Relaxed structures from a DFT study of an adlayer of atomic I on Co/Si-terminated CoSi(100)

They can include metastable forms and reference structures, such as a clean host or a free molecule. Learned potentials proposed many of the starting structures, and made any amorphous part.

A slab (Co48I6Si48), relaxed in rev-vdW-DF2 with the first 48 atoms held:
102
Lattice="12.4992 0 0 -3.1248 9.3744 0 0 0 22.5" pbc="T T F"
Co 0 2.219 6
Co 6.25 2.219 6
Co 3.125 5.344 6
Co 9.374 5.344 6
Co 0 8.469 6
Co 6.25 8.469 6
Si 0.983 0 6.055
Si 7.232 0 6.055
Si 4.107 3.125 6.055
Si 10.357 3.125 6.055
Si 0.983 6.25 6.055
Si 7.232 6.25 6.055
Si 4.687 0.58 6.874
Si 10.937 0.58 6.874
Co 2.468 1.562 6.929
Co 8.718 1.562 6.929
Si 1.562 3.704 6.874
Si 7.812 3.704 6.874
Co -0.657 4.687 6.929
Co 5.593 4.687 6.929
Si -1.562 6.829 6.874
Si 4.687 6.829 6.874
Co 2.468 7.812 6.929
Co 8.718 7.812 6.929
Co 4.687 2.468 8.21
Co 10.937 2.468 8.21
Co 1.562 5.593 8.21
Co 7.812 5.593 8.21
Co -1.562 8.718 8.21
Co 4.687 8.718 8.21
Si 0.58 1.562 8.264
Si 6.829 1.562 8.264
Si 3.704 4.687 8.264
Si 9.954 4.687 8.264
Si 0.58 7.812 8.264
Si 6.829 7.812 8.264
Co 5.344 0 9.139
Co 11.594 0 9.139
Si 3.125 0.983 9.084
Si 9.374 0.983 9.084
Co 2.219 3.125 9.139
Co 8.469 3.125 9.139
Si 0 4.107 9.084
Si 6.25 4.107 9.084
Co -0.906 6.25 9.139
Co 5.344 6.25 9.139
Si 3.125 7.232 9.084
Si 9.374 7.232 9.084
Co 0.017 2.214 10.416
Co 6.265 2.218 10.423
Co 3.142 5.345 10.419
Co 9.388 5.349 10.417
Co 0.016 8.466 10.416
Co 6.267 8.468 10.429
Si 4.117 3.122 10.479
Si 10.361 3.116 10.48
Si 0.989 6.245 10.477
Si 7.238 6.251 10.494
Si -2.135 9.364 10.483
Si 4.117 9.369 10.484
Si 4.692 0.551 11.329
Si 10.952 0.554 11.326
Co 2.476 1.541 11.317
Co 8.74 1.532 11.336
Si 1.57 3.675 11.314
Si 7.825 3.686 11.316
Co -0.655 4.665 11.315
Co 5.614 4.666 11.334
Si -1.552 6.802 11.324
Si 4.705 6.809 11.327
Co 2.483 7.797 11.323
Co 8.729 7.809 11.347
Co 4.718 2.47 12.584
Co 10.978 2.465 12.589
Co 1.592 5.581 12.577
Co 7.849 5.616 12.608
Co -1.516 8.712 12.596
Co 4.735 8.742 12.606
Si 0.584 1.503 12.792
Si 6.818 1.509 12.795
Si 3.706 4.628 12.791
Si 9.945 4.63 12.795
Si 0.59 7.739 12.807
Si 6.832 7.766 12.84
Si 3.215 0.908 13.53
Si 9.463 0.917 13.539
Co 2.227 2.985 13.475
Co 8.447 3.027 13.451
Si 0.09 4.018 13.51
Si 6.349 4.033 13.53
Co -0.891 6.103 13.486
Co 5.311 6.149 13.484
Si 9.465 7.145 13.528
Si 3.22 7.157 13.471
Co 2.225 9.228 13.498
Co 8.483 9.257 13.558
I 8.599 2.102 15.845
I 4.538 0.2 15.886
I 1.552 3.406 15.87
I 5.6 5.159 15.874
I -1.699 6.244 15.876
I 11.89 0.14 15.999

A slab (Co48I6Si48), relaxed in rev-vdW-DF2 with the first 48 atoms held:
102
Lattice="12.4992 0 0 -3.1248 9.3744 0 0 0 22.5" pbc="T T F"
Co 0 2.219 6
Co 6.25 2.219 6
Co 3.125 5.344 6
Co 9.374 5.344 6
Co 0 8.469 6
Co 6.25 8.469 6
Si 0.983 0 6.055
Si 7.232 0 6.055
Si 4.107 3.125 6.055
Si 10.357 3.125 6.055
Si 0.983 6.25 6.055
Si 7.232 6.25 6.055
Si 4.687 0.58 6.874
Si 10.937 0.58 6.874
Co 2.468 1.562 6.929
Co 8.718 1.562 6.929
Si 1.562 3.704 6.874
Si 7.812 3.704 6.874
Co -0.657 4.687 6.929
Co 5.593 4.687 6.929
Si -1.562 6.829 6.874
Si 4.687 6.829 6.874
Co 2.468 7.812 6.929
Co 8.718 7.812 6.929
Co 4.687 2.468 8.21
Co 10.937 2.468 8.21
Co 1.562 5.593 8.21
Co 7.812 5.593 8.21
Co -1.562 8.718 8.21
Co 4.687 8.718 8.21
Si 0.58 1.562 8.264
Si 6.829 1.562 8.264
Si 3.704 4.687 8.264
Si 9.954 4.687 8.264
Si 0.58 7.812 8.264
Si 6.829 7.812 8.264
Co 5.344 0 9.139
Co 11.594 0 9.139
Si 3.125 0.983 9.084
Si 9.374 0.983 9.084
Co 2.219 3.125 9.139
Co 8.469 3.125 9.139
Si 0 4.107 9.084
Si 6.25 4.107 9.084
Co -0.906 6.25 9.139
Co 5.344 6.25 9.139
Si 3.125 7.232 9.084
Si 9.374 7.232 9.084
Co 0.014 2.222 10.416
Co 6.266 2.22 10.423
Co 3.141 5.343 10.418
Co 9.391 5.344 10.421
Co 0.019 8.464 10.417
Co 6.265 8.465 10.423
Si 4.116 3.123 10.477
Si 10.361 3.124 10.491
Si 0.988 6.242 10.48
Si 7.239 6.24 10.488
Si -2.138 9.364 10.48
Si 4.119 9.371 10.482
Si 4.697 0.557 11.318
Si 10.95 0.558 11.317
Co 2.473 1.541 11.312
Co 8.742 1.536 11.335
Si 1.571 3.674 11.32
Si 7.83 3.682 11.324
Co -0.654 4.681 11.34
Co 5.61 4.662 11.337
Si -1.548 6.802 11.325
Si 4.701 6.808 11.324
Co 2.482 7.799 11.32
Co 8.741 7.782 11.335
Co 4.721 2.471 12.579
Co 10.978 2.49 12.602
Co 1.592 5.581 12.582
Co 7.851 5.609 12.598
Co -1.519 8.712 12.589
Co 4.729 8.746 12.602
Si 0.572 1.502 12.792
Si 6.824 1.516 12.793
Si 3.703 4.622 12.797
Si 9.952 4.647 12.839
Si 0.59 7.749 12.794
Si 6.815 7.758 12.789
Si 3.218 0.9 13.495
Si 9.485 0.922 13.539
Co 2.23 2.973 13.486
Co 8.452 3.024 13.466
Si 0.087 4.015 13.52
Si 6.358 4.034 13.54
Co 5.31 6.148 13.481
Si 3.219 7.16 13.464
Si 9.463 7.159 13.535
Co 2.218 9.236 13.496
Co 8.45 9.273 13.455
Co -0.887 6.129 13.556
I 8.614 8.364 15.848
I 4.777 0.23 15.912
I 8.747 2.09 15.869
I 1.457 3.135 15.881
I 5.565 5.143 15.871
I -0.604 6.393 15.995

A slab (Co48I7Si48), relaxed in rev-vdW-DF2 with the first 48 atoms held:
103
Lattice="12.4992 0 0 -3.1248 9.3744 0 0 0 22.5" pbc="T T F"
Co 0 2.219 6
Co 6.25 2.219 6
Co 3.125 5.344 6
Co 9.374 5.344 6
Co 0 8.469 6
Co 6.25 8.469 6
Si 0.983 0 6.055
Si 7.232 0 6.055
Si 4.107 3.125 6.055
Si 10.357 3.125 6.055
Si 0.983 6.25 6.055
Si 7.232 6.25 6.055
Si 4.687 0.58 6.874
Si 10.937 0.58 6.874
Co 2.468 1.562 6.929
Co 8.718 1.562 6.929
Si 1.562 3.704 6.874
Si 7.812 3.704 6.874
Co -0.657 4.687 6.929
Co 5.593 4.687 6.929
Si -1.562 6.829 6.874
Si 4.687 6.829 6.874
Co 2.468 7.812 6.929
Co 8.718 7.812 6.929
Co 4.687 2.468 8.21
Co 10.937 2.468 8.21
Co 1.562 5.593 8.21
Co 7.812 5.593 8.21
Co -1.562 8.718 8.21
Co 4.687 8.718 8.21
Si 0.58 1.562 8.264
Si 6.829 1.562 8.264
Si 3.704 4.687 8.264
Si 9.954 4.687 8.264
Si 0.58 7.812 8.264
Si 6.829 7.812 8.264
Co 5.344 0 9.139
Co 11.594 0 9.139
Si 3.125 0.983 9.084
Si 9.374 0.983 9.084
Co 2.219 3.125 9.139
Co 8.469 3.125 9.139
Si 0 4.107 9.084
Si 6.25 4.107 9.084
Co -0.906 6.25 9.139
Co 5.344 6.25 9.139
Si 3.125 7.232 9.084
Si 9.374 7.232 9.084
Co 0.017 2.213 10.417
Co 3.143 5.347 10.431
Co 9.394 5.338 10.405
Co 0.023 8.48 10.431
Co 6.255 8.463 10.415
Co 6.247 2.199 10.453
Si 4.112 3.117 10.504
Si 10.37 3.115 10.47
Si 7.239 6.245 10.465
Si 0.994 6.262 10.48
Si -2.139 9.372 10.466
Si 4.11 9.366 10.499
Si 10.94 0.549 11.313
Co 2.489 1.555 11.325
Co 8.743 1.553 11.324
Si 1.56 3.68 11.323
Si 7.839 3.684 11.296
Co -0.65 4.668 11.307
Co 5.614 4.655 11.34
Si -1.558 6.794 11.304
Si 4.712 6.808 11.31
Co 8.713 7.795 11.305
Si 4.694 0.585 11.351
Co 2.466 7.83 11.398
Co 10.971 2.461 12.582
Co 1.581 5.59 12.576
Co 7.878 5.606 12.562
Co -1.571 8.687 12.561
Co 4.714 8.71 12.626
Co 4.728 2.482 12.727
Si 0.558 1.493 12.784
Si 6.892 1.481 12.784
Si 9.969 4.631 12.779
Si 3.678 4.652 12.786
Si 6.823 7.748 12.796
Si 0.565 7.76 12.812
Si 3.059 0.843 13.446
Si 9.457 0.891 13.523
Co 2.183 2.983 13.507
Co 8.489 3.007 13.517
Si 0.057 4.049 13.524
Si 6.416 4.065 13.467
Co -0.912 6.119 13.466
Co 5.357 6.102 13.486
Si 3.237 7.107 13.51
Si 9.447 7.144 13.509
Co 8.463 9.228 13.48
Co 5.253 0.009 13.646
I 5.045 2.054 15.371
I 2.272 7.781 15.822
I 10.823 0.037 15.879
I 1.243 3.31 15.886
I -1.676 6.515 15.855
I 8.687 3.277 15.979
I 5.609 5.83 15.963

A slab (Co48I7Si48), relaxed in rev-vdW-DF2 with the first 48 atoms held:
103
Lattice="12.4992 0 0 -3.1248 9.3744 0 0 0 22.5" pbc="T T F"
Co 0 2.219 6
Co 6.25 2.219 6
Co 3.125 5.344 6
Co 9.374 5.344 6
Co 0 8.469 6
Co 6.25 8.469 6
Si 0.983 0 6.055
Si 7.232 0 6.055
Si 4.107 3.125 6.055
Si 10.357 3.125 6.055
Si 0.983 6.25 6.055
Si 7.232 6.25 6.055
Si 4.687 0.58 6.874
Si 10.937 0.58 6.874
Co 2.468 1.562 6.929
Co 8.718 1.562 6.929
Si 1.562 3.704 6.874
Si 7.812 3.704 6.874
Co -0.657 4.687 6.929
Co 5.593 4.687 6.929
Si -1.562 6.829 6.874
Si 4.687 6.829 6.874
Co 2.468 7.812 6.929
Co 8.718 7.812 6.929
Co 4.687 2.468 8.21
Co 10.937 2.468 8.21
Co 1.562 5.593 8.21
Co 7.812 5.593 8.21
Co -1.562 8.718 8.21
Co 4.687 8.718 8.21
Si 0.58 1.562 8.264
Si 6.829 1.562 8.264
Si 3.704 4.687 8.264
Si 9.954 4.687 8.264
Si 0.58 7.812 8.264
Si 6.829 7.812 8.264
Co 5.344 0 9.139
Co 11.594 0 9.139
Si 3.125 0.983 9.084
Si 9.374 0.983 9.084
Co 2.219 3.125 9.139
Co 8.469 3.125 9.139
Si 0 4.107 9.084
Si 6.25 4.107 9.084
Co -0.906 6.25 9.139
Co 5.344 6.25 9.139
Si 3.125 7.232 9.084
Si 9.374 7.232 9.084
Co 0.006 2.213 10.415
Co 6.273 2.231 10.431
Co 3.142 5.338 10.417
Co 0.019 8.463 10.405
Co 6.269 8.472 10.431
Si 7.244 0.013 10.48
Si 4.111 3.123 10.466
Si 10.36 3.115 10.499
Co 9.372 5.324 10.454
Si 0.995 6.24 10.47
Si 7.237 6.242 10.504
Si -2.135 9.37 10.465
Si 4.692 0.544 11.305
Si 10.962 0.558 11.31
Co 2.463 1.545 11.305
Si 1.566 3.674 11.313
Co -0.631 4.678 11.324
Co 5.614 4.68 11.325
Si -1.535 6.808 11.296
Si 4.685 6.805 11.323
Co 2.475 7.793 11.307
Co 8.739 7.78 11.34
Co 8.716 1.58 11.398
Si 7.819 3.709 11.351
Co 4.679 2.437 12.562
Co 10.963 2.459 12.626
Co 1.596 5.586 12.581
Co -1.497 8.731 12.562
Co 4.706 8.715 12.576
Co 7.852 5.607 12.728
Si 0.574 1.499 12.796
Si 6.815 1.51 12.812
Si 3.684 4.618 12.783
Si 10.017 4.606 12.782
Si 0.595 7.755 12.779
Si 6.803 7.777 12.786
Si 6.183 3.968 13.445
Si 3.197 0.895 13.509
Si 9.486 0.857 13.51
Co 2.213 2.979 13.48
Si 0.083 4.016 13.521
Co -0.885 6.131 13.518
Co 5.307 6.108 13.506
Si 3.181 7.174 13.523
Si 9.541 7.19 13.467
Co 2.213 9.244 13.466
Co 8.482 9.227 13.488
Co 8.378 3.135 13.645
I 8.174 5.182 15.37
I 8.521 1.532 15.821
I 4.575 0.263 15.855
I 1.457 3.159 15.881
I 4.365 6.432 15.886
I -0.686 6.398 15.979
I 8.737 8.962 15.964

A slab (Co48I7Si48), relaxed in rev-vdW-DF2 with the first 48 atoms held:
103
Lattice="12.4992 0 0 -3.1248 9.3744 0 0 0 22.5" pbc="T T F"
Co 0 2.219 6
Co 6.25 2.219 6
Co 3.125 5.344 6
Co 9.374 5.344 6
Co 0 8.469 6
Co 6.25 8.469 6
Si 0.983 0 6.055
Si 7.232 0 6.055
Si 4.107 3.125 6.055
Si 10.357 3.125 6.055
Si 0.983 6.25 6.055
Si 7.232 6.25 6.055
Si 4.687 0.58 6.874
Si 10.937 0.58 6.874
Co 2.468 1.562 6.929
Co 8.718 1.562 6.929
Si 1.562 3.704 6.874
Si 7.812 3.704 6.874
Co -0.657 4.687 6.929
Co 5.593 4.687 6.929
Si -1.562 6.829 6.874
Si 4.687 6.829 6.874
Co 2.468 7.812 6.929
Co 8.718 7.812 6.929
Co 4.687 2.468 8.21
Co 10.937 2.468 8.21
Co 1.562 5.593 8.21
Co 7.812 5.593 8.21
Co -1.562 8.718 8.21
Co 4.687 8.718 8.21
Si 0.58 1.562 8.264
Si 6.829 1.562 8.264
Si 3.704 4.687 8.264
Si 9.954 4.687 8.264
Si 0.58 7.812 8.264
Si 6.829 7.812 8.264
Co 5.344 0 9.139
Co 11.594 0 9.139
Si 3.125 0.983 9.084
Si 9.374 0.983 9.084
Co 2.219 3.125 9.139
Co 8.469 3.125 9.139
Si 0 4.107 9.084
Si 6.25 4.107 9.084
Co -0.906 6.25 9.139
Co 5.344 6.25 9.139
Si 3.125 7.232 9.084
Si 9.374 7.232 9.084
Co 0.019 2.211 10.417
Co 6.244 2.196 10.448
Co 3.144 5.349 10.431
Co 9.391 5.343 10.402
Co 0.023 8.479 10.429
Co 6.257 8.461 10.419
Si 4.113 3.118 10.505
Si 10.367 3.115 10.467
Si 0.993 6.262 10.479
Si 7.238 6.25 10.475
Si -2.14 9.369 10.468
Si 4.111 9.359 10.495
Si 10.947 0.548 11.317
Si 4.693 0.583 11.348
Co 8.755 1.532 11.316
Co 2.487 1.553 11.322
Si 1.562 3.681 11.317
Si 7.832 3.687 11.293
Co -0.652 4.665 11.301
Co 5.619 4.652 11.341
Si -1.556 6.793 11.306
Si 4.716 6.806 11.315
Co 8.714 7.807 11.324
Co 2.462 7.826 11.399
Co 10.971 2.465 12.575
Co 1.581 5.586 12.57
Co 7.878 5.629 12.573
Co -1.571 8.685 12.564
Co 4.716 8.713 12.618
Co 4.724 2.486 12.727
Si 0.557 1.502 12.777
Si 6.882 1.482 12.751
Si 9.957 4.635 12.776
Si 3.684 4.658 12.78
Si 0.564 7.753 12.819
Si 6.828 7.764 12.83
Si 3.062 0.837 13.435
Co 8.468 3.022 13.431
Si 9.458 0.905 13.525
Co 2.182 2.985 13.504
Si 0.058 4.041 13.506
Si 6.435 4.088 13.498
Co -0.909 6.112 13.465
Co 5.352 6.114 13.473
Si 3.247 7.11 13.516
Si 9.447 7.137 13.514
Co 8.467 9.246 13.542
Co 2.139 9.373 13.63
I 5.009 2.013 15.346
I 8.763 2.232 15.848
I -1.768 6.219 15.847
I 2.28 7.755 15.832
I 1.334 3.392 15.884
I 5.75 5.716 15.946
I 11.814 0.024 16.004

A slab (Co48I8Si48), relaxed in rev-vdW-DF2 with the first 48 atoms held:
104
Lattice="12.4992 0 0 -3.1248 9.3744 0 0 0 22.5" pbc="T T F"
Co 0 2.219 6
Co 6.25 2.219 6
Co 3.125 5.344 6
Co 9.374 5.344 6
Co 0 8.469 6
Co 6.25 8.469 6
Si 0.983 0 6.055
Si 7.232 0 6.055
Si 4.107 3.125 6.055
Si 10.357 3.125 6.055
Si 0.983 6.25 6.055
Si 7.232 6.25 6.055
Si 4.687 0.58 6.874
Si 10.937 0.58 6.874
Co 2.468 1.562 6.929
Co 8.718 1.562 6.929
Si 1.562 3.704 6.874
Si 7.812 3.704 6.874
Co -0.657 4.687 6.929
Co 5.593 4.687 6.929
Si -1.562 6.829 6.874
Si 4.687 6.829 6.874
Co 2.468 7.812 6.929
Co 8.718 7.812 6.929
Co 4.687 2.468 8.21
Co 10.937 2.468 8.21
Co 1.562 5.593 8.21
Co 7.812 5.593 8.21
Co -1.562 8.718 8.21
Co 4.687 8.718 8.21
Si 0.58 1.562 8.264
Si 6.829 1.562 8.264
Si 3.704 4.687 8.264
Si 9.954 4.687 8.264
Si 0.58 7.812 8.264
Si 6.829 7.812 8.264
Co 5.344 0 9.139
Co 11.594 0 9.139
Si 3.125 0.983 9.084
Si 9.374 0.983 9.084
Co 2.219 3.125 9.139
Co 8.469 3.125 9.139
Si 0 4.107 9.084
Si 6.25 4.107 9.084
Co -0.906 6.25 9.139
Co 5.344 6.25 9.139
Si 3.125 7.232 9.084
Si 9.374 7.232 9.084
Co 0.023 2.215 10.42
Co 3.146 5.344 10.427
Co 9.393 5.338 10.398
Co 0.023 8.487 10.43
Co 6.256 8.465 10.411
Si 0.991 0.009 10.469
Co 6.24 2.2 10.45
Si 4.102 3.101 10.524
Si 10.374 3.113 10.466
Si 7.237 6.244 10.459
Si 0.997 6.267 10.477
Si 4.104 9.368 10.498
Si 10.945 0.551 11.316
Co 8.746 1.551 11.317
Si 1.568 3.679 11.319
Si 7.835 3.68 11.288
Co 5.613 4.645 11.341
Co -0.647 4.674 11.3
Si -1.553 6.797 11.295
Si 4.714 6.804 11.305
Co 8.706 7.8 11.294
Si 4.676 0.575 11.379
Co 2.491 1.536 11.379
Co 2.464 7.83 11.397
Co 7.872 5.602 12.547
Co -1.581 8.677 12.547
Co 10.98 2.46 12.577
Co 1.583 5.605 12.563
Co 4.717 8.711 12.611
Co 4.715 2.451 12.741
Si 9.97 4.633 12.747
Si 0.566 1.491 12.812
Si 6.901 1.488 12.776
Si 3.688 4.649 12.79
Si 6.822 7.749 12.785
Si 0.553 7.793 12.83
Si 9.445 0.897 13.523
Co 2.177 3.024 13.479
Co 8.511 3.023 13.489
Si 6.422 4.049 13.473
Si 0.068 4.051 13.496
Co -0.929 6.112 13.476
Co 5.372 6.095 13.472
Si 3.256 7.105 13.496
Si 9.431 7.141 13.46
Co 8.458 9.221 13.488
Co 5.271 0.028 13.65
Si 2.979 0.798 13.702
I 5.235 2.133 15.344
I 2.348 7.811 15.788
I 10.692 0.041 15.852
I 8.851 3.407 15.922
I 1.408 3.711 15.856
I -1.65 6.237 15.864
I 5.625 5.845 15.952
I 2.206 0.206 16.224

A slab (Co48I8Si48), relaxed in rev-vdW-DF2 with the first 48 atoms held:
104
Lattice="12.4992 0 0 -3.1248 9.3744 0 0 0 22.5" pbc="T T F"
Co 0 2.219 6
Co 6.25 2.219 6
Co 3.125 5.344 6
Co 9.374 5.344 6
Co 0 8.469 6
Co 6.25 8.469 6
Si 0.983 0 6.055
Si 7.232 0 6.055
Si 4.107 3.125 6.055
Si 10.357 3.125 6.055
Si 0.983 6.25 6.055
Si 7.232 6.25 6.055
Si 4.687 0.58 6.874
Si 10.937 0.58 6.874
Co 2.468 1.562 6.929
Co 8.718 1.562 6.929
Si 1.562 3.704 6.874
Si 7.812 3.704 6.874
Co -0.657 4.687 6.929
Co 5.593 4.687 6.929
Si -1.562 6.829 6.874
Si 4.687 6.829 6.874
Co 2.468 7.812 6.929
Co 8.718 7.812 6.929
Co 4.687 2.468 8.21
Co 10.937 2.468 8.21
Co 1.562 5.593 8.21
Co 7.812 5.593 8.21
Co -1.562 8.718 8.21
Co 4.687 8.718 8.21
Si 0.58 1.562 8.264
Si 6.829 1.562 8.264
Si 3.704 4.687 8.264
Si 9.954 4.687 8.264
Si 0.58 7.812 8.264
Si 6.829 7.812 8.264
Co 5.344 0 9.139
Co 11.594 0 9.139
Si 3.125 0.983 9.084
Si 9.374 0.983 9.084
Co 2.219 3.125 9.139
Co 8.469 3.125 9.139
Si 0 4.107 9.084
Si 6.25 4.107 9.084
Co -0.906 6.25 9.139
Co 5.344 6.25 9.139
Si 3.125 7.232 9.084
Si 9.374 7.232 9.084
Co 0.029 2.22 10.422
Co 3.143 5.33 10.43
Co 9.388 5.336 10.402
Co 0.021 8.484 10.422
Co 6.263 8.472 10.41
Si 0.993 0.013 10.471
Co 6.233 2.211 10.453
Si 4.1 3.095 10.543
Si 10.371 3.116 10.467
Si 7.237 6.242 10.466
Si 0.993 6.251 10.466
Si 4.107 9.373 10.484
Si 10.953 0.562 11.308
Co 8.733 1.559 11.316
Si 1.571 3.675 11.335
Si 7.823 3.679 11.304
Co -0.649 4.672 11.303
Si -1.564 6.798 11.296
Si 4.713 6.806 11.302
Co 2.49 7.782 11.331
Co 8.71 7.804 11.296
Si 4.691 0.558 11.359
Co 2.489 1.541 11.394
Co 5.607 4.646 11.377
Co -1.57 8.681 12.545
Co 10.982 2.466 12.577
Co 1.579 5.61 12.564
Co 7.872 5.601 12.563
Co 4.73 8.725 12.582
Si 0.589 1.502 12.831
Si 6.864 1.488 12.786
Co 4.682 2.413 12.791
Si 9.959 4.625 12.76
Si 3.688 4.693 12.779
Si 0.553 7.763 12.788
Si 6.839 7.774 12.764
Si 9.453 0.896 13.497
Co 8.494 3.004 13.507
Co 2.188 3.054 13.525
Si 0.044 4.062 13.497
Si 6.405 4.076 13.526
Co -0.942 6.122 13.465
Co 5.391 6.16 13.483
Si 3.257 7.135 13.507
Si 9.432 7.159 13.487
Co 8.466 9.246 13.48
Co 2.2 9.251 13.482
Si 3.088 0.762 13.661
I 5 2.783 15.383
I -1.75 6.285 15.846
I 2.46 8.058 15.807
I 10.876 0.137 15.867
I 1.188 3.773 15.851
I 5.818 6.348 15.932
I 8.699 3.317 15.955
I 2.372 0.358 16.146

A slab (Co48I8Si48), relaxed in rev-vdW-DF2 with the first 48 atoms held:
104
Lattice="12.4992 0 0 -3.1248 9.3744 0 0 0 22.5" pbc="T T F"
Co 0 2.219 6
Co 6.25 2.219 6
Co 3.125 5.344 6
Co 9.374 5.344 6
Co 0 8.469 6
Co 6.25 8.469 6
Si 0.983 0 6.055
Si 7.232 0 6.055
Si 4.107 3.125 6.055
Si 10.357 3.125 6.055
Si 0.983 6.25 6.055
Si 7.232 6.25 6.055
Si 4.687 0.58 6.874
Si 10.937 0.58 6.874
Co 2.468 1.562 6.929
Co 8.718 1.562 6.929
Si 1.562 3.704 6.874
Si 7.812 3.704 6.874
Co -0.657 4.687 6.929
Co 5.593 4.687 6.929
Si -1.562 6.829 6.874
Si 4.687 6.829 6.874
Co 2.468 7.812 6.929
Co 8.718 7.812 6.929
Co 4.687 2.468 8.21
Co 10.937 2.468 8.21
Co 1.562 5.593 8.21
Co 7.812 5.593 8.21
Co -1.562 8.718 8.21
Co 4.687 8.718 8.21
Si 0.58 1.562 8.264
Si 6.829 1.562 8.264
Si 3.704 4.687 8.264
Si 9.954 4.687 8.264
Si 0.58 7.812 8.264
Si 6.829 7.812 8.264
Co 5.344 0 9.139
Co 11.594 0 9.139
Si 3.125 0.983 9.084
Si 9.374 0.983 9.084
Co 2.219 3.125 9.139
Co 8.469 3.125 9.139
Si 0 4.107 9.084
Si 6.25 4.107 9.084
Co -0.906 6.25 9.139
Co 5.344 6.25 9.139
Si 3.125 7.232 9.084
Si 9.374 7.232 9.084
Co 0.019 2.205 10.43
Co 6.264 2.211 10.402
Co 3.138 5.347 10.41
Co 9.396 5.359 10.423
Co 6.279 8.469 10.422
Si 4.112 3.117 10.466
Si 10.368 3.127 10.466
Si 0.982 6.248 10.484
Si 7.243 6.263 10.471
Co -0.017 8.46 10.453
Si -2.149 9.344 10.543
Si 4.121 9.365 10.467
Si 4.699 0.554 11.304
Si 10.945 0.551 11.335
Co 8.726 1.547 11.302
Si 1.588 3.681 11.302
Si 7.811 3.673 11.296
Co -0.635 4.658 11.331
Co 5.586 4.679 11.296
Si 4.703 6.811 11.308
Co 2.484 7.808 11.316
Co 2.483 1.521 11.377
Si -1.558 6.807 11.36
Co 8.739 7.79 11.395
Co 7.804 5.556 12.545
Co 4.748 2.477 12.563
Co 10.953 2.485 12.564
Co 1.605 5.6 12.582
Co 4.733 8.715 12.577
Si 6.835 1.5 12.759
Si 0.564 1.568 12.78
Si 3.714 4.648 12.765
Si 9.928 4.639 12.789
Si 0.615 7.738 12.785
Si 6.838 7.752 12.83
Co -1.567 8.663 12.791
Si 9.418 0.937 13.496
Si 3.281 0.951 13.526
Co 2.265 3.034 13.483
Co 8.433 2.998 13.465
Si 0.132 4.011 13.507
Si 6.307 4.035 13.486
Co -0.924 6.128 13.485
Co 5.341 6.121 13.479
Si 3.204 7.146 13.498
Co 2.245 9.255 13.506
Co 8.437 9.306 13.523
Si 9.337 7.013 13.661
I -1.242 9.023 15.384
I 10.565 0.647 15.85
I 7.631 3.159 15.847
I -0.673 4.927 15.806
I 2.685 3.218 15.933
I 4.621 6.385 15.867
I 5.581 0.2 15.953
I 8.616 6.607 16.144

A slab (Co48I9Si48), relaxed in rev-vdW-DF2 with the first 48 atoms held:
105
Lattice="12.4992 0 0 -3.1248 9.3744 0 0 0 22.5" pbc="T T F"
Co 0 2.219 6
Co 6.25 2.219 6
Co 3.125 5.344 6
Co 9.374 5.344 6
Co 0 8.469 6
Co 6.25 8.469 6
Si 0.983 0 6.055
Si 7.232 0 6.055
Si 4.107 3.125 6.055
Si 10.357 3.125 6.055
Si 0.983 6.25 6.055
Si 7.232 6.25 6.055
Si 4.687 0.58 6.874
Si 10.937 0.58 6.874
Co 2.468 1.562 6.929
Co 8.718 1.562 6.929
Si 1.562 3.704 6.874
Si 7.812 3.704 6.874
Co -0.657 4.687 6.929
Co 5.593 4.687 6.929
Si -1.562 6.829 6.874
Si 4.687 6.829 6.874
Co 2.468 7.812 6.929
Co 8.718 7.812 6.929
Co 4.687 2.468 8.21
Co 10.937 2.468 8.21
Co 1.562 5.593 8.21
Co 7.812 5.593 8.21
Co -1.562 8.718 8.21
Co 4.687 8.718 8.21
Si 0.58 1.562 8.264
Si 6.829 1.562 8.264
Si 3.704 4.687 8.264
Si 9.954 4.687 8.264
Si 0.58 7.812 8.264
Si 6.829 7.812 8.264
Co 5.344 0 9.139
Co 11.594 0 9.139
Si 3.125 0.983 9.084
Si 9.374 0.983 9.084
Co 2.219 3.125 9.139
Co 8.469 3.125 9.139
Si 0 4.107 9.084
Si 6.25 4.107 9.084
Co -0.906 6.25 9.139
Co 5.344 6.25 9.139
Si 3.125 7.232 9.084
Si 9.374 7.232 9.084
Co 0.028 2.22 10.412
Co 6.276 2.219 10.412
Co 9.388 5.345 10.421
Co 3.14 5.351 10.425
Co 6.241 8.448 10.438
Co 0.007 8.451 10.44
Si 4.12 3.145 10.46
Si 10.37 3.14 10.457
Si 7.228 6.243 10.48
Si 0.988 6.25 10.488
Si 4.107 9.347 10.511
Si -2.128 9.365 10.485
Si 4.711 0.562 11.291
Si 10.954 0.566 11.28
Co 2.479 1.543 11.311
Co 8.729 1.526 11.314
Si 1.59 3.679 11.295
Si 7.841 3.674 11.293
Si -1.561 6.824 11.336
Co 8.752 7.809 11.302
Co -0.68 4.709 11.371
Co 5.576 4.708 11.376
Si 4.667 6.82 11.366
Co 2.506 7.79 11.359
Co 4.724 2.497 12.53
Co 10.978 2.486 12.529
Co 1.547 5.556 12.584
Co 7.809 5.566 12.588
Si 6.876 7.739 12.728
Co -1.512 8.719 12.665
Co 4.721 8.694 12.718
Si 0.575 1.524 12.771
Si 6.821 1.52 12.772
Si 9.928 4.637 12.802
Si 3.674 4.676 12.825
Si 0.628 7.731 12.767
Si 3.252 0.942 13.427
Si 9.515 0.93 13.432
Co 2.216 2.971 13.496
Co 8.477 2.959 13.472
Si 0.093 3.978 13.473
Si 6.361 3.967 13.463
Si 9.321 7.148 13.451
Co 2.18 9.316 13.491
Co 8.454 9.291 13.481
Co -1.005 6.245 13.638
Co 5.28 6.26 13.629
Si 2.98 7.086 13.751
I 5.376 8.217 15.339
I -0.893 8.124 15.403
I -0.968 4.605 15.761
I 5.496 4.683 15.761
I 11.697 0.439 15.944
I 5.447 0.695 15.894
I 2.237 2.599 15.947
I 8.501 2.595 15.939
I 2.326 6.405 16.266
